Relaxed structures from a DFT study of these cases:
- an O vacancy near the interface of amorphous Al2O3 on amorphous In3GaZn2O8
- an O vacancy with added F near the interface of amorphous Al2O3 on amorphous In3GaZn2O8

They can include metastable forms and reference structures, such as a clean host or a free molecule. Learned potentials proposed many of the starting structures, and made any amorphous part.

A periodic cell (Al52FGa10In30O157Zn20, charge +1), relaxed in HSE06:
270
Lattice="11 0 0 0 11 0 0 0 26.1985" pbc="T T T"
O 7.538 9.469 0.245
O 0.326 10.061 0.208
In 8.244 3.526 0.394
O 5.53 7.18 0.602
In 2.578 3.758 0.652
Zn 6.925 0.228 0.8
Zn 3.595 0.341 0.77
O 9.242 5.174 1.015
Ga 5.738 5.299 1.039
O 5.992 3.202 1.139
In 3.469 7.47 1.097
O 1.32 7.715 1.14
In 9.387 9.103 1.068
O 3.867 5.227 1.414
In 0.098 6.02 1.405
Zn 0.061 2.426 1.609
O 9.191 2.261 1.703
O 3.27 9.675 1.746
O 3.3 2.04 1.916
Zn 1.334 9.712 1.949
O 1.054 3.982 2.273
O 5.854 0.133 2.43
O 9.47 7.498 2.388
O 0.869 0.8 2.565
O 8.859 10.507 2.572
O 6.527 5.673 2.745
Zn 8.465 5.744 2.707
In 5.351 2.133 2.765
O 3.93 7.271 3.156
Zn 4.117 5.176 3.409
Ga 10.329 0.1 3.487
Ga 2.346 1.542 3.47
Zn 8.88 2.723 3.528
O 0.577 6.511 3.608
O 0.252 9.451 3.632
In 4.261 9.454 3.576
O 7.163 1.973 3.933
O 9.443 4.508 4.007
Ga 10.211 7.746 4.092
In 7.257 10.714 4.135
O 4.719 3.508 4.183
O 6.133 8.95 4.204
O 3.52 0.351 4.29
In 0.647 4.447 4.308
Zn 2.322 7.108 4.287
O 10.046 1.491 4.605
In 6.408 6.916 4.555
O 2.665 5.274 4.831
O 1.771 2.581 4.884
O 8.531 7.151 4.967
O 2.933 8.705 5.232
Zn 1.177 9.499 5.388
In 6.314 2.9 5.591
O 8.817 10.193 5.576
O 6.847 5.012 5.663
O 10.823 8.118 5.884
Zn 4.336 0.513 6.034
O 6.358 0.516 5.986
In 8.953 5.019 6.022
In 3.131 3.865 6.181
O 0.093 4.873 6.285
O 5.171 6.968 6.265
In 9.149 1.064 6.461
Zn 1.16 1.591 6.513
O 4.534 2.395 6.611
O 8.123 2.97 6.716
In 8.85 8.423 6.774
O 1.177 10.662 6.882
Zn 0.364 6.596 7.049
In 3.877 8.271 7.113
Zn 5.844 5.483 7.284
O 10.598 2.018 7.501
O 9.326 6.467 7.606
O 4.325 10.302 7.605
O 2.132 2.833 7.742
O 1.757 7.776 7.883
O 7.178 8.778 7.944
In 6.443 10.784 7.989
O 4.166 4.713 8.06
Ga 0.927 9.489 8.241
O 8.355 0.598 8.39
In 4.016 2.539 8.685
In 7.771 2.804 8.787
O 5.963 1.728 8.938
O 6.822 4.834 8.896
O 10.184 9.219 8.857
In 0.4 3.022 9.07
Zn 8.588 5.687 9.2
O 4.362 8.027 9.205
O 9.45 3.934 9.631
Zn 2.228 7.516 9.828
In 6.535 8.159 9.811
In 3.965 10.105 9.847
O 1.84 9.655 9.853
O 3.292 1.073 9.97
In 4.777 5.243 10.003
In 9.316 0.129 10.146
O 6.072 10.173 10.195
O 10.913 1.352 10.341
O 1.775 3.804 10.41
O 8.476 7.255 10.41
Ga 10.131 8.11 10.387
Zn 1.547 0.462 10.656
O 4.604 3.297 10.707
O 0.48 6.932 10.682
Zn 5.979 1.686 10.923
O 8.015 1.774 10.869
O 3.167 6.314 11.049
O 5.973 6.537 11.082
Ga 2.982 2.855 11.549
O 9.836 9.582 11.563
In 9.13 3.28 11.657
In 1.38 5.33 11.872
O 3.75 9.522 12.018
Zn 7.773 6.578 12.184
O 2.166 1.362 12.297
In 4.467 7.47 12.268
O 10.851 3.789 12.496
O 7.951 4.692 12.637
O 5.438 1.191 12.68
Zn 5.573 10.3 12.736
O 6.232 8.484 12.764
O 2.871 4.121 12.892
Ga 9.932 9.026 13.34
F 10.225 1.19 13.42
O 8.703 7.658 13.55
Ga 1.084 1.477 13.702
In 2.502 9.401 13.673
O 0.625 8.411 13.774
O 0.758 5.687 13.932
O 3.419 7.478 13.999
Ga 6.005 1.964 14.219
O 5.759 3.809 14.249
Al 10.929 4.189 14.191
Al 7.573 4.209 14.303
O 7.842 2.369 14.396
Zn 3.94 4.454 14.361
In 7.11 8.518 14.643
O 1.451 10.944 14.587
O 6.387 10.485 14.698
O 0.903 2.868 14.823
Al 0.723 7.076 14.938
O 9.464 9.987 14.888
O 9.425 4.475 15.065
In 9.138 1.051 15.372
O 7.282 5.685 15.383
O 3.088 9.327 15.736
O 5.294 1.572 15.944
O 4.076 5.729 15.906
O 10.203 7.242 15.881
Al 3.647 7.586 15.855
Al 8.963 5.964 15.989
O 5.626 7.662 15.973
O 1.925 6.817 16.163
Al 6.14 0.046 16.334
O 3.014 3.5 16.318
Al 9.783 8.948 16.34
Al 1.872 10.483 16.306
Al 5.781 5.841 16.428
Al 1.245 2.635 16.612
O 8.086 8.472 16.641
O 10.388 2.05 16.746
Al 2.39 5.165 16.709
O 7.809 0.386 16.864
O 2.07 1.114 16.893
O 0.312 9.701 16.947
Al 4.554 2.852 16.98
O 0.631 4.321 17.043
O 5.742 4.17 17.251
Al 9.786 3.591 17.427
O 5.493 9.821 17.412
Al 6.545 8.263 17.518
O 8.891 5.161 17.562
O 8.047 2.884 17.847
O 3.834 7.72 17.869
O 6.628 6.403 17.987
Al 7.267 4.454 18.143
O 2.597 10.235 18.217
Al 7.895 1.242 18.406
Al 4.085 9.37 18.359
O 4.201 2.015 18.469
O 2.532 5.301 18.459
Al 2.539 1.114 18.73
Al 0.836 9.62 18.691
O 1.421 2.582 18.758
Al 2.694 6.955 18.973
Al 1.092 4.385 19.107
O 6.447 0.614 19.191
O 10.208 3.504 19.208
O 1.317 7.999 19.174
O 6.806 8.546 19.267
O 10.148 9.109 19.28
O 9.326 0.894 19.386
O 0.8 0.225 19.547
Al 10.884 1.855 19.538
O 0.027 5.768 19.463
Al 7.198 6.818 19.72
O 7.492 4.756 19.891
Al 10.65 7.452 19.924
Al 5.053 1.554 19.995
Al 9.421 5.059 19.973
O 8.911 6.827 20.043
O 4.509 9.369 20.146
Al 6.351 10.002 20.312
Al 9.459 10.36 20.276
O 3.329 0.89 20.416
O 3.418 6.787 20.564
O 1.827 4.319 20.903
O 5.913 6.405 20.888
O 5.893 2.852 20.98
O 7.95 10.23 21.074
O 0.446 1.917 21.263
Al 6.111 4.652 21.342
Al 4.807 7.78 21.313
O 5.541 0.383 21.401
Al 0.944 0.205 21.47
O 2.051 9.831 21.544
Al 3.769 10.485 21.495
O 9.819 4.652 21.645
O 0.125 7.447 21.636
Al 2.922 5.508 21.66
O 10.398 10.425 21.738
O 6.145 8.813 21.965
Al 1.352 3.112 22.099
O 4.338 4.585 22.224
Al 6.489 1.695 22.317
Al 1.672 8.169 22.397
Al 0.083 5.773 22.536
O 3.597 8.297 22.584
O 8.146 2.308 22.699
Al 7.527 9.597 22.664
O 7.157 4.866 22.842
O 1.859 6.318 22.807
O 2.736 2.428 23.02
Al 8.797 4.115 22.989
O 0.615 4.063 23.337
O 3.949 10.926 23.298
O 0.993 0.431 23.426
Al 10.421 10.009 23.432
Al 4.12 3.404 23.526
O 8.948 8.915 23.469
O 7.001 0.1 23.565
O 5.558 2.387 23.696
O 9.781 5.898 23.769
Al 2.622 0.869 23.883
O 0.714 8.82 23.862
O 4.974 6.46 24.066
Al 6.514 5.778 24.238
Al 4.106 7.923 24.214
Al 8.528 1.523 24.265
Al 5.383 10.818 24.343
Al 9.209 7.393 24.415
O 9.809 0.329 24.563
O 9.325 3.364 24.605
O 7.514 7.132 24.835
O 5.349 9.114 24.809
Al 0.058 3.834 24.969
O 3.991 3.39 25.306
O 2.782 8.052 25.348
Al 0.506 0.596 25.36
O 2.321 0.604 25.554
O 7.439 1.796 25.65
Al 5.666 2.582 25.595
O 6.572 4.636 25.586
Al 0.983 8.41 25.622
O 5.167 0.764 25.833
O 10.227 7.779 25.792
Al 6.506 8.223 25.814
O 0.434 2.316 25.852
O 1.007 4.928 25.976

A periodic cell (Al52FGa10In30O158Zn20, charge -1), relaxed in r2SCAN:
271
Lattice="11 0 0 0 11 0 0 0 26.1985" pbc="T T T"
O 7.571 9.481 0.217
O 0.342 10.061 0.202
In 8.224 3.524 0.404
In 2.553 3.722 0.65
O 5.536 7.183 0.593
Zn 6.993 0.249 0.795
Zn 3.615 0.313 0.785
O 9.22 5.19 0.983
Ga 5.741 5.297 1.005
O 5.997 3.186 1.113
In 3.46 7.452 1.119
In 9.407 9.09 1.096
O 1.303 7.718 1.152
O 3.867 5.217 1.354
In 0.1 5.995 1.437
Zn 0.025 2.356 1.612
O 9.151 2.21 1.689
O 3.272 9.652 1.753
O 3.297 2.012 1.916
Zn 1.336 9.703 1.978
O 0.991 3.937 2.214
O 5.879 0.093 2.376
O 9.46 7.473 2.413
O 0.858 0.763 2.563
O 8.87 10.495 2.586
O 6.519 5.646 2.72
Zn 8.453 5.722 2.708
In 5.389 2.078 2.75
O 3.951 7.23 3.171
Zn 4.22 5.103 3.336
Ga 10.335 0.059 3.545
Ga 2.348 1.512 3.485
Zn 8.864 2.692 3.531
O 0.568 6.469 3.624
In 4.232 9.384 3.628
O 0.262 9.417 3.661
O 7.192 1.896 3.967
O 9.411 4.48 3.978
O 4.846 3.474 4.125
Ga 10.217 7.705 4.132
O 6.149 8.905 4.165
In 7.245 10.681 4.16
O 3.507 0.299 4.292
In 0.624 4.359 4.279
Zn 2.356 6.965 4.357
O 2.681 5.063 4.531
O 10.047 1.486 4.62
In 6.41 6.88 4.595
O 1.737 2.533 4.88
O 8.542 7.116 5.013
O 2.913 8.616 5.25
Zn 1.188 9.454 5.443
In 6.274 2.848 5.63
O 8.812 10.16 5.601
O 6.846 4.986 5.679
O 10.839 8.078 5.913
O 6.262 0.481 5.987
In 8.959 5.002 6.046
Zn 4.233 0.509 6.082
In 3.056 4.079 6.293
O 0.073 4.818 6.26
O 5.261 7.001 6.359
In 9.152 1.049 6.488
Zn 1.16 1.641 6.524
O 4.404 2.426 6.558
O 8.116 2.947 6.741
F 2.531 6.11 6.842
In 8.878 8.393 6.86
O 1.163 10.705 6.867
Zn 0.48 6.564 7.058
In 3.76 8.127 7.186
Zn 5.922 5.49 7.35
O 10.611 1.916 7.599
O 4.243 10.256 7.623
O 9.393 6.437 7.669
O 2.075 2.918 7.763
O 1.659 7.979 8.034
In 6.387 10.745 7.992
O 4.295 4.645 8.139
O 7.203 8.764 8.053
Ga 0.88 9.643 8.316
O 8.307 0.579 8.38
In 3.986 2.547 8.678
O 5.925 1.719 8.889
In 7.771 2.788 8.851
O 10.119 9.28 8.884
O 6.883 4.836 8.952
In 0.369 3.057 9.117
Zn 8.671 5.627 9.265
O 4.345 8.034 9.299
O 9.454 3.871 9.725
Zn 2.216 7.549 9.881
In 3.893 10.134 9.853
O 3.222 1.125 10.005
In 6.539 8.188 9.954
O 1.742 9.773 9.962
In 9.261 0.086 10.146
In 4.829 5.204 10.083
O 6.017 10.239 10.217
O 1.809 3.771 10.436
O 8.492 7.219 10.443
Ga 10.13 8.102 10.385
O 10.794 1.423 10.474
Zn 1.459 0.535 10.738
O 4.642 3.251 10.749
O 0.489 6.951 10.717
Zn 5.945 1.627 10.9
O 7.94 1.684 10.877
O 3.172 6.324 11.072
O 6.013 6.486 11.192
Ga 3.008 2.793 11.575
O 9.812 9.551 11.573
In 9.276 2.929 11.841
In 1.407 5.33 11.892
O 3.721 9.544 12.015
Zn 7.885 6.366 12.157
In 4.471 7.49 12.29
O 2.129 1.345 12.373
O 10.831 4.026 12.496
O 5.314 1.234 12.685
O 8.003 4.525 12.662
O 6.247 8.583 12.663
Zn 5.521 10.354 12.739
O 2.901 4.118 12.867
O 10.028 1.416 13.341
Ga 9.912 8.963 13.324
O 8.698 7.552 13.533
Ga 0.847 1.462 13.64
In 2.451 9.473 13.645
O 0.616 8.385 13.764
O 3.397 7.537 14.011
O 0.904 5.665 14.084
Ga 5.89 2.026 14.207
Al 10.956 4.221 14.223
O 5.67 3.878 14.26
Al 7.498 4.191 14.311
Zn 3.847 4.491 14.382
O 7.694 2.402 14.508
In 7.123 8.529 14.57
O 1.311 10.951 14.585
O 6.342 10.471 14.668
O 0.946 2.886 14.787
O 9.394 9.921 14.845
Al 0.747 7.106 14.985
In 9.157 1.077 15.235
O 9.481 4.45 15.202
O 7.282 5.676 15.384
O 3.072 9.399 15.725
Al 3.64 7.65 15.85
O 5.241 1.573 15.942
O 4.041 5.778 15.904
O 10.209 7.261 15.899
O 5.618 7.685 15.931
Al 8.954 5.998 16.006
O 1.927 6.917 16.25
Al 6.145 0.068 16.292
O 3.009 3.538 16.308
Al 9.755 8.966 16.331
Al 1.823 10.53 16.27
Al 5.756 5.859 16.399
Al 1.241 2.651 16.551
O 8.072 8.442 16.63
O 10.402 2.056 16.731
Al 2.373 5.211 16.695
O 7.831 0.388 16.801
O 2.078 1.143 16.883
O 0.283 9.734 16.942
Al 4.534 2.872 16.963
O 0.651 4.348 17.04
O 5.717 4.192 17.236
Al 9.769 3.629 17.315
O 5.491 9.855 17.392
Al 6.521 8.282 17.487
O 8.875 5.212 17.601
O 8.03 2.909 17.787
O 3.859 7.764 17.869
O 6.589 6.426 17.971
Al 7.248 4.469 18.12
O 2.585 10.267 18.23
Al 7.905 1.259 18.334
Al 4.081 9.419 18.345
O 4.196 2.045 18.464
O 2.542 5.325 18.452
Al 2.534 1.146 18.717
Al 0.826 9.646 18.678
O 1.426 2.602 18.773
Al 2.692 6.988 18.944
O 10.191 3.529 19.144
Al 1.081 4.404 19.062
O 6.458 0.641 19.159
O 1.311 8.028 19.165
O 6.804 8.576 19.242
O 10.133 9.129 19.271
O 9.307 0.922 19.366
O 0.026 5.796 19.437
O 0.773 0.244 19.543
Al 10.866 1.889 19.501
Al 7.184 6.845 19.692
O 7.468 4.767 19.872
Al 9.413 5.071 19.909
Al 10.638 7.474 19.907
Al 5.061 1.58 19.974
O 8.897 6.845 20.029
O 4.509 9.397 20.138
Al 6.356 10.032 20.281
Al 9.455 10.393 20.261
O 3.32 0.922 20.413
O 3.401 6.821 20.55
O 1.808 4.343 20.888
O 5.901 6.429 20.867
O 5.897 2.865 20.967
O 7.946 10.247 21.064
O 0.415 1.941 21.25
Al 6.113 4.669 21.309
Al 4.796 7.802 21.302
O 5.543 0.4 21.375
Al 0.934 0.23 21.455
O 2.047 9.851 21.53
Al 3.764 10.516 21.479
O 9.814 4.668 21.599
Al 2.913 5.526 21.633
O 0.117 7.469 21.622
O 10.39 10.444 21.733
O 6.141 8.818 21.962
Al 1.341 3.128 22.078
O 4.332 4.6 22.19
Al 6.494 1.701 22.304
Al 1.671 8.185 22.386
Al 0.075 5.784 22.504
O 3.591 8.306 22.588
O 8.155 2.315 22.677
Al 7.525 9.603 22.651
O 7.157 4.88 22.814
O 1.852 6.329 22.793
O 2.733 2.445 22.997
Al 8.803 4.136 22.96
O 0.597 4.07 23.323
O 3.953 10.941 23.285
O 1.002 0.448 23.42
Al 10.419 10.015 23.425
O 6.987 0.102 23.545
Al 4.117 3.427 23.505
O 8.948 8.92 23.457
O 5.562 2.413 23.673
O 9.762 5.905 23.737
Al 2.632 0.892 23.882
O 0.718 8.83 23.857
O 4.956 6.441 24.051
Al 6.51 5.784 24.214
Al 4.098 7.911 24.217
Al 8.557 1.554 24.254
Al 5.381 10.806 24.34
Al 9.2 7.397 24.409
O 9.816 0.337 24.559
O 9.322 3.371 24.588
O 7.503 7.14 24.82
O 5.344 9.105 24.808
Al 0.053 3.848 24.965
O 3.976 3.38 25.286
Al 0.521 0.596 25.36
O 2.775 8.042 25.35
O 2.339 0.613 25.557
O 7.443 1.789 25.625
Al 5.655 2.572 25.575
O 6.568 4.632 25.553
Al 0.981 8.405 25.626
O 5.161 0.766 25.814
O 0.437 2.321 25.844
O 10.223 7.776 25.782
Al 6.515 8.236 25.823
O 1.005 4.957 25.951

A periodic cell (Al52FGa10In30O158Zn20, charge +2, net moment 1 μB), relaxed in r2SCAN:
271
Lattice="11 0 0 0 11 0 0 0 26.1985" pbc="T T T"
O 0.332 10.081 0.216
In 8.254 3.506 0.325
O 7.521 9.455 0.271
O 5.528 7.125 0.644
In 2.524 3.717 0.651
Zn 6.881 0.214 0.805
Zn 3.565 0.316 0.772
O 9.208 5.173 0.985
Ga 5.696 5.226 1.058
In 3.453 7.436 1.124
In 9.392 9.138 1.096
O 5.925 3.17 1.163
O 1.31 7.744 1.181
O 3.817 5.197 1.438
In 0.062 6.048 1.398
Zn 0.041 2.324 1.629
O 9.162 2.245 1.686
O 3.253 9.662 1.753
O 3.264 2.001 1.927
Zn 1.31 9.713 1.987
O 1.018 3.887 2.277
O 5.84 0.084 2.444
O 9.424 7.488 2.398
O 0.834 0.73 2.634
O 8.86 10.546 2.59
Zn 8.42 5.732 2.667
In 5.29 2.097 2.806
O 6.493 5.606 2.771
O 3.934 7.248 3.199
Zn 4.077 5.17 3.426
Ga 2.322 1.504 3.489
Zn 8.842 2.719 3.498
Ga 10.299 0.024 3.64
O 0.555 6.465 3.59
In 4.254 9.454 3.581
O 0.233 9.382 3.68
O 7.135 1.97 3.926
O 9.369 4.506 3.959
Ga 10.186 7.689 4.11
In 7.253 10.687 4.123
O 4.676 3.514 4.239
O 3.606 0.398 4.284
In 0.607 4.386 4.28
Zn 2.287 7.107 4.306
O 6.106 8.937 4.298
In 6.378 6.888 4.532
O 10.038 1.542 4.624
O 2.604 5.267 4.841
O 1.768 2.532 4.919
O 8.505 7.13 4.989
O 2.921 8.725 5.232
Zn 1.142 9.428 5.459
O 8.932 10.159 5.48
In 6.323 2.868 5.629
O 6.791 5.008 5.712
O 10.859 7.98 5.915
Zn 4.372 0.498 6.047
O 6.441 0.512 6.006
In 8.907 5.012 5.999
In 3.169 3.822 6.127
O 0.004 4.71 6.243
O 5.101 6.885 6.251
In 9.112 1.043 6.431
Zn 1.182 1.592 6.568
O 4.553 2.364 6.653
O 8.146 2.973 6.734
In 8.905 8.404 6.822
O 0.954 10.702 6.867
Zn 0.347 6.453 7.109
In 3.889 8.277 7.136
Zn 5.822 5.495 7.32
O 10.576 2.224 7.494
O 9.291 6.409 7.606
O 4.32 10.313 7.598
O 2.157 2.829 7.747
O 1.84 7.894 7.864
O 7.199 8.774 7.944
In 6.458 10.781 8.025
O 4.194 4.74 8.1
Ga 0.944 9.531 8.287
O 8.436 0.573 8.35
In 4.042 2.56 8.737
F 0.996 5.462 8.697
In 7.847 2.779 8.848
O 10.191 9.152 8.832
O 6.021 1.746 8.896
O 6.814 4.868 8.869
In 0.482 3.382 9.08
Zn 8.652 5.638 9.238
O 4.481 8.009 9.214
O 9.434 3.91 9.725
Zn 2.136 7.184 9.66
In 6.598 8.182 9.872
O 1.817 9.807 9.866
In 3.944 10.038 9.873
O 10.961 1.404 9.978
O 3.441 1.073 10.052
In 4.869 5.212 10.101
In 9.369 0.106 10.15
O 6.089 10.233 10.182
O 8.527 7.226 10.402
Ga 10.184 8.091 10.407
O 1.961 3.704 10.485
Zn 1.585 0.635 10.551
O 8.02 1.659 10.85
O 4.736 3.255 10.752
Zn 5.995 1.523 10.886
O 0.566 7.033 10.869
O 3.222 6.303 11.012
O 6.048 6.541 11.18
O 9.857 9.583 11.538
Ga 3.126 2.764 11.647
In 9.191 3.002 11.887
In 1.476 5.311 11.906
O 3.776 9.568 12.039
Zn 7.896 6.421 12.139
O 2.106 1.328 12.291
In 4.468 7.485 12.277
O 10.854 4.012 12.417
O 7.941 4.571 12.595
O 5.316 1.241 12.682
O 6.208 8.608 12.729
O 2.971 4.112 12.899
Zn 5.474 10.361 12.866
O 10.024 1.397 13.232
Ga 9.923 9.019 13.308
O 8.688 7.625 13.47
Ga 0.839 1.456 13.579
In 2.429 9.461 13.631
O 0.602 8.402 13.766
O 0.914 5.666 14.048
O 3.388 7.525 13.993
Ga 5.903 2.088 14.192
Al 10.947 4.234 14.152
O 5.7 3.927 14.252
Al 7.536 4.251 14.286
O 7.723 2.433 14.409
Zn 3.876 4.535 14.425
In 7.141 8.515 14.614
O 1.313 10.97 14.555
O 0.914 2.887 14.728
O 6.345 10.479 14.659
O 9.392 9.952 14.832
O 9.424 4.517 15.008
Al 0.732 7.103 14.963
In 9.145 1.095 15.187
O 7.278 5.745 15.356
O 3.059 9.406 15.699
O 5.237 1.603 15.903
O 4.044 5.803 15.933
O 10.183 7.271 15.864
Al 3.63 7.661 15.854
O 5.612 7.713 15.949
Al 8.967 5.974 15.967
O 1.908 6.913 16.233
Al 6.122 0.093 16.285
O 2.994 3.554 16.281
Al 9.755 8.985 16.32
Al 1.813 10.544 16.253
Al 5.768 5.887 16.406
Al 1.212 2.657 16.489
O 8.065 8.509 16.64
O 10.371 2.076 16.678
Al 2.354 5.216 16.699
O 7.805 0.429 16.77
O 2.05 1.162 16.867
Al 4.531 2.897 16.942
O 0.28 9.743 16.932
O 0.625 4.328 17.049
O 5.731 4.206 17.218
Al 9.761 3.581 17.415
O 5.48 9.881 17.396
O 8.881 5.17 17.539
Al 6.522 8.311 17.502
O 8.025 2.899 17.841
O 3.843 7.786 17.864
O 6.614 6.439 17.975
Al 7.252 4.472 18.123
O 2.573 10.281 18.215
Al 7.899 1.237 18.339
O 4.197 2.054 18.432
Al 4.073 9.437 18.354
O 2.521 5.326 18.454
Al 2.535 1.158 18.696
Al 0.817 9.646 18.668
O 1.406 2.581 18.81
Al 2.691 6.991 18.936
Al 1.089 4.377 19.083
O 6.454 0.63 19.177
O 10.18 3.51 19.206
O 1.298 8.019 19.16
O 6.804 8.583 19.259
O 10.12 9.111 19.26
O 9.305 0.897 19.367
Al 10.866 1.861 19.549
O 0.02 5.764 19.498
O 0.76 0.215 19.578
Al 7.188 6.85 19.7
Al 5.054 1.588 19.944
O 7.479 4.777 19.88
Al 10.635 7.465 19.882
Al 9.4 5.048 19.994
O 8.906 6.835 20.059
O 4.506 9.406 20.151
Al 6.356 10.037 20.301
Al 9.449 10.367 20.267
O 3.338 0.927 20.385
O 3.405 6.816 20.536
O 5.872 2.89 20.945
O 1.81 4.312 20.89
O 5.905 6.437 20.881
O 7.946 10.231 21.093
O 0.397 1.914 21.294
Al 6.094 4.686 21.318
Al 4.786 7.806 21.303
O 5.543 0.416 21.4
Al 0.916 0.201 21.474
Al 3.776 10.547 21.476
Al 2.915 5.508 21.597
O 0.134 7.45 21.621
O 2.071 9.857 21.564
O 9.777 4.634 21.68
O 10.392 10.378 21.741
O 6.116 8.824 21.988
Al 1.351 3.101 22.092
O 4.317 4.599 22.204
Al 6.425 1.751 22.273
Al 1.701 8.208 22.415
Al 0.06 5.733 22.563
O 3.586 8.246 22.615
O 8.107 2.226 22.701
O 1.825 6.329 22.738
Al 7.528 9.554 22.666
O 7.142 4.831 22.832
O 2.74 2.405 22.994
Al 8.733 3.978 22.959
O 0.649 4.067 23.345
O 3.95 10.91 23.301
O 0.973 0.422 23.445
Al 10.416 9.984 23.442
Al 4.093 3.423 23.522
O 8.949 8.879 23.478
O 7.013 0.033 23.634
O 5.541 2.403 23.688
O 9.873 5.945 23.837
Al 2.617 0.861 23.885
O 0.718 8.806 23.872
O 4.959 6.391 24.111
Al 8.374 1.306 24.239
Al 4.102 7.862 24.24
Al 6.517 5.735 24.25
Al 5.362 10.756 24.368
Al 9.208 7.386 24.466
O 9.777 0.283 24.575
O 9.302 3.409 24.587
O 5.33 9.059 24.848
O 7.51 7.091 24.867
Al 0.019 3.878 24.965
O 3.952 3.381 25.304
Al 0.484 0.615 25.352
O 2.764 8.006 25.36
O 2.307 0.634 25.562
Al 5.628 2.576 25.603
O 6.543 4.566 25.583
Al 0.982 8.416 25.646
O 7.405 1.759 25.661
O 5.137 0.742 25.833
O 10.223 7.792 25.843
O 0.4 2.337 25.859
Al 6.502 8.18 25.859
O 0.986 4.957 25.99
